Relaxed structures from a DFT study of interstitial H near the interface of amorphous Al2O3 on amorphous SiO2

They can include metastable forms and reference structures, such as a clean host or a free molecule. Learned potentials proposed many of the starting structures, and made any amorphous part.

A periodic cell (Al52HO148Si35, charge -1), relaxed in HSE06:
236
Lattice="11 0 0 0 11 0 0 0 24.3453" pbc="T T T"
Al 5.375 1.039 0.126
Al 2.029 8.766 0.092
Al 2.54 2.938 0.185
Si 9.098 5.476 0.309
O 3.016 6.161 0.338
Si 7.058 7.551 0.324
O 3.9 8.884 0.279
O 1.046 2.097 0.446
O 4.137 2.21 0.53
Al 6.207 4.984 0.522
H 10.812 9.154 0.477
O 2.12 10.49 0.64
Al 0.499 0.393 0.768
Al 10.533 2.944 0.865
O 9.693 1.441 1.229
O 7.835 4.538 1.154
O 6.019 6.664 1.245
Al 9.977 7.947 1.175
O 8.116 8.381 1.263
Al 3.651 10.213 1.55
O 5.117 0.202 1.72
O 9.639 6.21 1.705
O 1.81 8.043 1.7
O 2.704 3.716 1.812
O 5.574 4.175 1.985
Al 2.442 6.397 1.954
Al 4.282 3.056 2.159
O 10.923 3.639 2.436
Al 8.576 1.262 2.557
O 0.501 10.904 2.558
O 10.477 8.527 2.738
O 7.529 10.857 2.773
Al 7.232 4.18 2.909
Al 7.463 9.103 2.873
Al 1.163 9.24 2.897
O 7.156 2.3 2.99
Al 10.35 5.251 3.012
O 1.258 5.591 2.992
Al 5.457 6.822 2.973
O 5.864 8.491 3.076
Al 5.962 0.9 3.218
Al 1.557 3.733 3.186
O 3.71 6.514 3.243
O 3.018 9.958 3.158
O 4.482 2.075 3.616
O 8.796 4.447 3.729
O 1.673 2.036 3.898
Al 0.32 0.937 3.962
O 9.588 1.398 4.006
O 6.384 5.631 3.958
O 8.395 8.397 4.161
O 10.231 6.276 4.423
Al 10.203 8.002 4.406
O 2.774 4.1 4.47
O 0.991 8.611 4.565
Al 3.877 10.32 4.641
O 5.56 10.894 4.664
Al 3.035 5.789 4.777
Al 3.18 2.374 4.971
Al 9.142 5.204 5.374
Al 9.411 2.371 5.468
O 10.903 3.247 5.496
O 0.244 10.947 5.497
O 3.012 0.564 5.588
O 3.59 8.847 5.604
O 4.407 5.732 5.844
Al 6.23 5.947 5.77
Al 7.888 8.226 5.845
Al 1.913 8.366 5.975
O 8.392 3.661 6.1
O 8.023 6.401 6.069
O 2.013 6.628 6.14
O 7.978 10.053 6.149
Al 6.508 0.055 6.214
O 6.121 7.731 6.216
O 9.845 8.36 6.245
Al 9.702 10.433 6.472
Al 1.619 0.182 6.585
O 6.569 1.686 6.619
O 3.535 2.975 6.705
O 9.472 1.23 6.797
O 10.308 5.461 6.777
Al 4.743 8.557 6.883
O 6.098 4.606 7.042
Al 10.987 3.911 7.072
Al 7.111 3.184 7.169
Al 4.335 4.567 7.27
O 5.607 10.026 7.266
O 1.723 9.543 7.359
Al 9.81 6.91 7.626
O 1.287 1.457 7.737
O 1.553 4.245 7.719
Al 1.836 5.962 7.823
O 10.136 10.474 8.216
Al 2.526 2.82 8.26
Al 10.519 1.304 8.352
O 10.14 3.098 8.425
O 3.529 5.878 8.353
O 0.466 6.964 8.48
O 4.014 8.757 8.524
O 8.765 8.112 8.553
O 8.715 5.692 8.786
O 7.357 3.3 8.976
O 4.252 3.632 9.003
Al 2.445 9.388 9.015
Al 5.719 9.609 9.001
Al 8.939 9.707 9.242
O 7.326 10.383 9.347
Al 8.978 4.043 9.362
Al 7.746 6.995 9.432
O 6.227 7.918 9.647
O 5.063 0.11 9.734
Al 5.832 3.651 9.853
O 1.94 2.725 9.959
O 2.436 10.85 9.986
Al 3.715 5.328 10.128
O 10.841 1.02 10.198
O 1.76 5.45 10.221
Al 0.687 6.873 10.25
O 1.905 8.209 10.309
O 5.623 5.288 10.417
Al 6.672 0.634 10.532
Al 1.587 1.233 10.818
O 8.294 1.216 10.937
O 9.752 4.144 10.92
O 9.519 9.862 10.855
O 5.927 2.407 11.13
O 4.01 6.863 11.123
Al 4.025 10.814 11.114
Si 9.653 0.407 11.215
O 7.787 6.743 11.165
Al 5.861 6.964 11.231
O 10.335 7.244 11.216
Al 1.535 3.947 11.297
Si 2.938 7.971 11.619
O 3.333 4.139 11.71
O 3.688 9.313 11.89
O 5.809 10.907 11.958
O 3.103 0.982 12.064
O 0.946 2.345 12.208
Si 9.063 7.064 12.168
O 7.587 3.974 12.306
Si 9.169 4.278 12.419
Si 6.431 2.946 12.631
O 0.917 4.92 12.639
O 10.176 0.613 12.729
O 2.012 7.352 12.769
O 6.012 7.749 12.801
O 9.268 5.742 13.07
O 8.578 8.226 13.18
Si 10.787 1.992 13.324
Si 3.703 4.005 13.303
O 9.743 3.186 13.431
O 5.304 3.838 13.372
Si 6.083 0.224 13.518
O 6.845 1.668 13.538
Si 1.657 5.969 13.575
Si 3.235 1.084 13.696
Si 7.075 8.391 13.815
O 3.106 2.664 14.018
O 3.08 5.292 14.069
O 6.883 9.994 14.139
O 4.64 0.475 14.2
O 2.106 0.163 14.382
O 0.704 6.426 14.772
O 0.155 1.709 14.862
O 7 7.702 15.275
Si 1.085 0.599 15.563
Si 10.989 6.499 16.196
O 0.27 10.371 16.176
O 9.783 5.426 16.372
O 10.378 7.976 16.454
O 1.956 1.304 16.7
Si 6.837 7.785 16.872
O 1.121 6.195 17.29
O 5.39 7.191 17.28
Si 10.693 9.331 17.271
O 7.047 9.354 17.345
O 8.113 1.128 17.556
O 7.805 6.683 17.551
O 1.607 3.663 17.696
Si 8.814 5.437 17.678
O 8.129 3.946 17.797
O 3.111 8.079 17.884
O 9.412 9.938 18.018
Si 1.847 2.127 18.064
Si 7.929 10.547 18.074
Si 1.846 5.151 18.259
O 3.427 5.514 18.254
Si 4.193 6.954 18.306
Si 7.957 2.485 18.505
O 0.713 8.995 18.462
O 3.23 1.963 18.884
Si 2.231 8.905 18.942
O 0.681 1.472 18.996
O 9.716 5.851 18.953
O 2.841 10.382 18.957
O 6.469 2.262 19.137
O 7.252 10.774 19.542
O 1.138 5.229 19.72
Si 3.3 0.645 19.828
O 8.999 2.466 19.763
O 4.662 7.157 19.853
Si 6.295 0.969 20.123
O 4.804 0.411 20.247
Si 10.66 5.659 20.248
O 2.351 8.157 20.374
Si 0.66 1.109 20.595
O 10.653 10.894 20.916
O 2.209 0.818 21.024
O 9.848 4.597 21.135
Si 3.663 7.51 21.097
Si 9.625 3.026 21.165
O 10.829 6.9 21.227
O 0.093 2.392 21.379
O 6.608 1.448 21.603
O 3.382 6.24 22.02
O 4.329 8.678 21.988
O 8.686 2.691 22.423
O 9.81 8.909 22.38
Si 10.019 10.5 22.384
O 8.527 0.078 22.616
Si 10.819 7.678 22.631
Si 7.712 1.45 22.768
O 1.307 8.137 23.034
O 2.65 4.017 23.224
O 4.976 10.829 23.333
Si 3.546 5.344 23.376
Si 4.901 9.25 23.357
O 10.991 0.038 23.498
O 5.114 4.957 23.562
O 6.325 8.542 23.672
O 7.784 6.295 23.907
O 10.159 6.876 23.915
O 6.955 1.651 24.17
O 10.025 4.256 24.208

A periodic cell (Al104HO296Si70, charge +1), relaxed in HSE06:
471
Lattice="11 11 0 -11 11 0 0 0 24.3453" pbc="T T T"
Al 2.351 19.43 0.047
Al 2.466 2.913 0.141
Al 2.44 8.385 0.06
Al -5.69 12.018 0.094
O 2.862 6.297 0.201
Si 7.137 7.36 0.2
Al 5.359 11.942 0.17
Al 2.557 13.908 0.161
O 2.862 17.339 0.214
Si -3.886 7.423 0.287
O 4.27 8.565 0.332
O -6.846 8.724 0.347
O 1.021 1.955 0.383
Si -2.116 5.163 0.436
H -1.814 11.97 0.407
O 1.107 12.914 0.408
Si -2.12 16.084 0.398
O 4.092 13.123 0.544
O -6.958 13.168 0.52
O -8.662 10.304 0.603
Al -5.018 15.779 0.569
Al 5.991 15.819 0.606
O 2.603 10.211 0.681
Al -10.174 11.219 0.77
Al 1.169 11.167 0.847
Al -0.507 2.811 0.861
Al -0.386 13.796 0.852
O -3.37 15.295 1.132
O -3.361 4.357 1.167
O -4.953 6.548 1.201
O 6.085 6.502 1.154
O 8.077 8.26 1.218
O -1.6 12.515 1.212
O 9.449 12.519 1.203
Al -1.158 18.717 1.214
Al -1.144 7.752 1.269
O -2.906 8.305 1.283
Al -7.199 10.036 1.595
O -1.442 16.973 1.603
O -1.461 6.034 1.673
O 1.882 7.956 1.7
Al 4.088 9.753 1.75
O -5.863 11.199 1.706
O 1.837 18.996 1.695
O 2.606 3.728 1.761
O 5.178 11.155 1.78
O 2.647 14.668 1.793
Al 2.369 6.261 1.929
Al 2.368 17.322 1.943
O -5.576 15.089 2.075
O 5.431 15.103 2.096
Al 4.186 13.925 2.209
Al -6.872 13.963 2.189
O -0.097 3.548 2.409
O -0.099 14.476 2.416
O -10.409 10.845 2.519
O -0.454 8.536 2.62
O 0.73 10.849 2.55
Al 8.507 12.26 2.586
O -0.518 19.5 2.592
O 5.686 8.532 2.749
Al -2.53 12.255 2.705
Al 7.378 9.091 2.777
O -3.513 10.828 2.775
O 7.51 10.823 2.802
Al -5.584 6.768 2.94
Al 5.405 6.782 2.859
Al -3.599 9.076 2.857
Al 1.319 9.141 2.909
O 1.15 16.495 2.895
Al 1.23 20.179 2.88
Al -3.876 4.106 3.016
Al -0.697 5.138 3.019
O 1.182 5.528 2.993
O -5.202 8.451 2.976
Al -3.896 15.125 2.995
Al -0.699 16.113 2.985
O -3.933 13.266 3.115
O 7.085 13.262 3.112
Al 1.494 3.677 3.213
O 3.682 6.419 3.166
O 3.124 9.775 3.235
O -7.942 9.873 3.173
Al 1.524 14.68 3.216
O 3.661 17.436 3.203
Al -5.126 11.864 3.252
Al 5.933 11.855 3.292
O -6.606 12.98 3.616
O -2.252 4.378 3.712
O 4.426 12.985 3.666
O -2.263 15.362 3.671
Al 0.311 0.864 3.93
O 1.644 1.988 3.893
O -4.646 5.606 3.942
O 1.669 13.004 3.924
O -4.643 16.656 3.884
O 8.301 8.343 4.049
Al 0.382 11.841 3.965
O -1.345 12.357 3.969
O 9.6 12.36 3.981
O -2.602 8.4 4.101
O -0.852 6.273 4.335
O -0.86 17.246 4.3
Al -0.844 18.974 4.318
O 2.776 4.05 4.416
Al -0.793 7.998 4.351
O 0.993 8.529 4.546
O 2.759 15.082 4.45
O 0.953 19.525 4.511
Al -7.15 10.27 4.686
Al 3.861 10.273 4.74
O -5.465 10.83 4.669
O 5.549 10.805 4.697
Al 3.012 5.742 4.774
Al 3.044 16.759 4.817
Al -7.858 13.326 4.992
Al 3.164 13.344 5.015
Al -1.884 16.182 5.343
Al -1.587 2.389 5.411
O -0.126 3.341 5.399
Al -1.874 5.193 5.365
Al -1.56 13.372 5.432
O -0.122 14.344 5.401
O -10.757 10.882 5.455
O 0.261 10.877 5.479
O -7.453 8.791 5.615
O -8.019 11.522 5.593
O 2.985 11.531 5.621
O 3.56 8.798 5.678
Al -4.798 16.943 5.736
O 4.401 5.691 5.796
Al -4.775 5.941 5.773
Al -3.108 8.217 5.812
Al 7.872 8.207 5.786
O 4.415 16.719 5.846
O -3.001 6.395 6.019
Al 1.876 8.31 6.012
O -2.617 14.634 6.049
O -3.024 17.376 5.983
Al 1.856 19.32 5.97
O -2.618 3.651 6.081
O 1.999 6.569 6.138
O 6.088 7.731 6.137
O -3.026 10.044 6.107
O 7.976 10.035 6.086
O 1.994 17.584 6.141
O -1.198 19.329 6.149
O -4.894 7.735 6.157
O -1.159 8.358 6.191
Al -4.501 11.026 6.22
Al 6.511 11.021 6.239
Al 9.684 10.44 6.434
Al -1.303 10.409 6.46
Al -9.414 11.142 6.59
Al 1.599 11.137 6.625
O -4.427 12.666 6.577
O 6.566 12.664 6.592
O -0.696 5.486 6.73
O -1.484 12.223 6.734
O 9.503 12.243 6.731
O -7.473 13.948 6.678
O 3.529 13.965 6.698
O -0.718 16.486 6.716
Al -6.277 8.517 6.89
Al 4.739 8.513 6.936
Al -0.013 3.932 7.022
Al -0.019 14.942 7.024
O -4.902 15.583 6.98
O 6.101 15.585 7.02
Al -3.89 14.165 7.142
O -5.412 9.997 7.25
Al 7.111 14.16 7.159
Al 4.341 4.54 7.253
O -9.319 9.506 7.348
O 5.622 9.983 7.282
Al 4.345 15.546 7.286
O 1.688 9.505 7.385
Al -1.175 6.907 7.63
Al -1.192 17.907 7.622
O 1.268 1.454 7.693
O 1.559 4.225 7.673
O 1.27 12.458 7.713
O 1.546 15.234 7.682
Al 1.853 5.932 7.873
Al 1.843 16.942 7.876
Al 2.524 2.801 8.242
O -0.886 10.486 8.197
O 10.111 10.485 8.173
Al -0.489 1.317 8.328
O 3.569 5.877 8.319
Al -0.487 12.316 8.342
Al 2.516 13.813 8.261
O 3.549 16.864 8.342
O -0.867 3.113 8.367
O -0.878 14.113 8.361
O 0.473 6.967 8.46
O -2.234 8.122 8.512
O -7.011 8.75 8.515
O 0.452 17.963 8.458
O -2.24 19.126 8.512
O 4.004 8.762 8.556
O -2.283 5.699 8.736
O -2.287 16.706 8.748
O -3.641 14.307 8.94
Al -8.574 9.388 9.013
Al 2.436 9.389 9.046
Al -5.3 9.604 8.993
Al 5.713 9.617 9.028
O 7.358 14.294 8.957
O -6.735 14.616 8.958
O 4.252 14.605 8.982
Al -2.072 9.71 9.236
Al 8.935 9.717 9.23
Al -2.023 4.051 9.33
O -3.689 10.377 9.324
O 7.324 10.394 9.347
Al -2.023 15.054 9.335
Al -3.255 6.998 9.392
Al -3.252 18.009 9.416
O -4.785 7.902 9.582
O 6.223 7.92 9.622
O -5.951 11.112 9.709
O 5.059 11.127 9.734
Al 5.831 14.642 9.842
Al -5.165 14.651 9.83
O 1.943 2.724 9.93
O 1.924 13.731 9.946
O -8.578 10.865 9.957
O 2.427 10.871 9.981
Al 3.736 5.34 10.114
O 1.773 5.453 10.129
Al 3.712 16.323 10.132
O 1.745 16.454 10.149
O -0.168 1.041 10.166
Al 0.688 6.876 10.24
O -0.169 12.04 10.178
Al 0.669 17.883 10.242
O 1.898 8.207 10.32
O 1.887 19.21 10.293
O -5.376 16.294 10.382
O 5.608 16.282 10.387
Al -4.341 11.637 10.51
Al 6.669 11.65 10.54
O -1.478 9.875 10.838
O 9.538 9.877 10.831
Al -9.423 12.242 10.81
Al 1.576 12.245 10.827
O -1.252 4.159 10.881
O -2.714 12.22 10.9
O 8.294 12.223 10.94
O -1.226 15.161 10.881
O -3.225 6.735 11.116
O 4.009 6.864 11.12
Al -6.984 10.829 11.102
Al 4.024 10.841 11.125
O -5.083 13.405 11.097
O 5.919 13.413 11.121
O -3.223 17.75 11.143
O 3.993 17.864 11.097
Al -5.152 6.963 11.179
Al 5.862 6.971 11.224
O -0.686 7.253 11.157
Si -1.355 11.421 11.199
Si 9.659 11.422 11.204
O -0.691 18.259 11.181
Al 1.541 3.962 11.259
Al 1.506 14.965 11.274
Si 2.944 7.98 11.626
Si 2.929 18.978 11.602
O 3.337 4.158 11.669
O 3.307 15.161 11.687
O -7.317 9.318 11.849
O 3.703 9.32 11.861
O -5.205 10.922 11.934
O 5.797 10.935 11.961
Si -1.949 7.071 12.121
O -7.934 11.963 12.072
O 3.065 11.971 12.091
O 0.947 2.388 12.174
O 0.933 13.376 12.194
O -3.408 14.972 12.221
Si -1.95 18.079 12.152
O -3.424 3.994 12.263
Si -1.842 4.294 12.381
Si -1.831 15.293 12.379
O 0.923 4.986 12.563
Si -4.562 13.954 12.592
Si 6.423 13.971 12.62
O 0.893 15.973 12.589
O -5.005 7.794 12.71
O -0.826 11.634 12.71
O 10.214 11.633 12.707
O 2.017 7.389 12.787
O 6.016 7.768 12.786
O 1.996 18.379 12.753
O -1.735 5.758 13.029
O -1.75 16.751 13.042
O -2.431 8.249 13.107
O -2.424 19.248 13.155
Si -0.203 2.028 13.3
Si 3.715 4.027 13.267
Si -0.225 13.016 13.311
O -5.682 14.864 13.322
O 5.29 14.875 13.337
Si 3.687 15.033 13.284
O -1.266 3.205 13.391
O -1.274 14.205 13.402
Si -4.912 11.236 13.493
Si 6.083 11.255 13.521
O -4.146 12.68 13.501
O 6.84 12.702 13.533
Si 1.654 5.988 13.56
Si 1.63 16.998 13.559
Si -3.937 8.399 13.736
Si -7.759 12.102 13.703
Si 3.23 12.108 13.723
Si 7.077 8.418 13.8
O 3.078 5.304 14.032
O -7.875 13.69 13.985
O 3.102 13.695 14.009
O 3.05 16.314 14.045
O -4.116 9.996 14.098
O 6.89 10.021 14.122
O -6.346 11.495 14.184
O 4.643 11.504 14.206
O -8.86 11.224 14.474
O 2.127 11.219 14.48
O 0.184 1.79 14.838
O 0.697 6.398 14.772
O 0.672 17.448 14.757
O 0.147 12.752 14.85
O -4.026 7.625 15.15
O 7.015 7.737 15.264
Si 1.035 11.639 15.599
Si -9.928 11.687 15.6
O 0.199 10.386 16.126
Si -0.011 6.528 16.198
Si -0.006 17.561 16.199
O 0.224 21.457 16.16
O -1.18 5.43 16.437
O -0.654 7.998 16.426
O -1.214 16.497 16.414
O -0.586 19.046 16.479
Si -4.155 7.795 16.739
O 1.778 12.3 16.847
O -9.146 12.379 16.81
Si 6.843 7.86 16.856
O -3.898 9.391 17.058
O -5.603 7.262 17.22
Si -0.349 9.356 17.241
O 1.126 6.308 17.307
O 5.365 7.337 17.257
O 7.102 9.427 17.31
O 1.151 17.274 17.273
Si -0.272 20.409 17.282
O -3.201 6.725 17.483
O -2.895 12.197 17.542
O 8.165 12.189 17.603
O -3.24 17.73 17.562
Si -2.176 5.512 17.719
O 1.694 14.734 17.698
Si -2.176 16.539 17.724
O 1.661 3.774 17.78
O -2.839 4.016 17.895
O -7.781 8.298 17.914
Si -3.121 10.565 17.898
O -2.823 15.025 17.908
O 3.171 8.368 17.95
O -1.625 9.985 17.995
O 9.458 9.984 18.075
Si 7.976 10.594 18.081
Si 1.862 13.211 18.148
Si 1.859 2.233 18.156
Si 1.828 5.284 18.312
O 3.387 5.728 18.311
Si -6.773 7.082 18.281
Si 4.186 7.151 18.308
Si 1.865 16.236 18.251
O 3.425 16.664 18.265
O 0.676 9.05 18.442
O 0.803 20.155 18.448
Si -2.959 13.524 18.541
Si 7.996 13.536 18.562
O 3.304 12.987 18.847
O -7.718 13.035 18.902
O -1.32 6.039 18.997
Si -8.71 9.032 19
Si 2.16 9.016 19.022
O -1.256 17.073 18.957
O 0.738 1.639 19.191
O 6.514 13.289 19.202
O -8.119 10.486 19.298
O -4.011 10.646 19.25
O 0.771 12.713 19.265
O 2.58 10.517 19.36
O -4.362 13.279 19.35
O 7.291 10.78 19.55
O -1.823 13.459 19.719
O 1.115 16.262 19.698
O -1.962 2.505 19.827
O 1.072 5.339 19.756
O -6.275 7.225 19.837
O 4.695 7.295 19.857
Si 3.333 11.799 19.947
Si -7.652 11.845 19.998
Si -4.623 11.864 20.113
Si 6.333 11.96 20.133
O 4.836 11.399 20.215
Si -0.33 16.772 20.247
Si -0.393 5.798 20.301
O 2.365 19.125 20.345
O 2.292 8.102 20.358
O -6.159 11.699 20.504
Si 0.746 1.379 20.804
Si 0.837 12.444 20.87
O -1.27 15.734 21.046
O -1.276 4.743 21.141
Si -7.318 7.502 21.053
Si 3.634 7.525 21.062
Si -1.427 14.166 21.128
Si -1.436 3.166 21.221
O -8.683 12.195 21.214
O 2.427 12.304 21.229
O -0.108 0.119 21.305
O -0.158 6.973 21.361
O 0.062 11.149 21.447
O -0.022 17.871 21.355
O 0.061 2.631 21.541
O -3.894 11.75 21.529
O 6.616 12.364 21.641
O 0.032 13.633 21.608
O 3.363 6.197 21.929
O 3.367 17.192 21.936
O -6.656 8.598 22.04
O 4.26 8.64 22.05
O -2.585 13.885 22.226
O -1.122 19.969 22.15
O -1.114 9.099 22.315
O -2.433 2.817 22.439
Si 10.051 10.509 22.56
Si -0.008 18.878 22.602
Si -0.038 7.907 22.66
Si -0.739 10.591 22.738
Si -3.236 12.51 22.747
O 8.618 11.208 22.764
Si 7.684 12.516 22.821
O 1.497 19.37 22.922
O 1.485 8.348 22.98
O 2.481 4.046 23.228
O -2.016 11.522 23.211
Si 3.415 5.344 23.293
Si 5.086 9.088 23.328
Si -5.96 9.153 23.349
O 2.483 15.067 23.277
Si 3.419 16.37 23.321
O 6.494 8.277 23.427
O -5.916 10.727 23.355
O 5.204 10.651 23.411
O -4.535 8.406 23.571
O -6.056 15.879 23.591
O 4.942 15.907 23.632
O -3.028 6.233 23.911
O -2.994 17.157 23.855
O -4.205 12.787 24.002
O -0.518 18.33 24.038
O -0.201 21.511 23.974
O -0.558 7.332 24.075
O 0.02 10.502 24.14
O -1.02 4.174 24.241
O 6.848 12.741 24.179
O -1.053 15.047 24.207
